Relaxed crystal structures

MnTiBr5 (Cm), relaxed in r2SCAN+U+rVV10:
{"group": "Cm", "cell": {"a": 16.296, "b": 3.823, "c": 9.349, "beta": 137.71}, "sites": [["Ti", "2a", 0, 0, 0], ["Mn", "2a", 0.5931, 0, 0.7573], ["Br", "2a", 0.6043, 0, 0.2755], ["Br", "2a", 0.4049, 0, 0.7102], ["Br", "2a", 0.1873, 0, 0.0636], ["Br", "2a", 0.8145, 0, 0.9083], ["Br", "2a", 0.0033, 0, 0.4933]]}

CsMnTiBr6 (P3m1), relaxed in r2SCAN+U+rVV10:
{"group": "P3m1", "cell": {"a": 7.524, "c": 6.363}, "sites": [["Cs", "1b", "1/3", "2/3", 0.25], ["Ti", "1a", 0, 0, -0.0088], ["Mn", "1a", 0, 0, 0.4965], ["Br", "3d", 0.8392, 0.1608, 0.2346], ["Br", "3d", 0.1619, 0.8381, 0.756]]}

Mn2TiBr7 (Cm), relaxed in r2SCAN:
{"group": "Cm", "cell": {"a": 13.338, "b": 3.828, "c": 11.445, "beta": 94.71}, "sites": [["Ti", "2a", 0, 0, 0], ["Mn", "2a", 0.4191, 0, 0.6942], ["Mn", "2a", 0.8415, 0, 0.4142], ["Br", "2a", 0.6283, 0, 0.0381], ["Br", "2a", 0.3692, 0, 0.9235], ["Br", "2a", 0.051, 0, 0.7748], ["Br", "2a", 0.9381, 0, 0.1912], ["Br", "2a", 0.7857, 0, 0.6386], ["Br", "2a", 0.4815, 0, 0.4835], ["Br", "2a", 0.2259, 0, 0.3402]]}

Cs2MnTiBr6 (P4/mmm), relaxed in r2SCAN+U+rVV10:
{"group": "P4/mmm", "cell": {"a": 5.391, "c": 10.776}, "sites": [["Ti", "1a", 0, 0, 0], ["Mn", "1b", 0, 0, 0.5], ["Cs", "2h", 0.5, 0.5, 0.2508], ["Br", "2f", 0, 0.5, 0], ["Br", "2e", 0, 0.5, 0.5], ["Br", "2g", 0, 0, 0.2524]]}
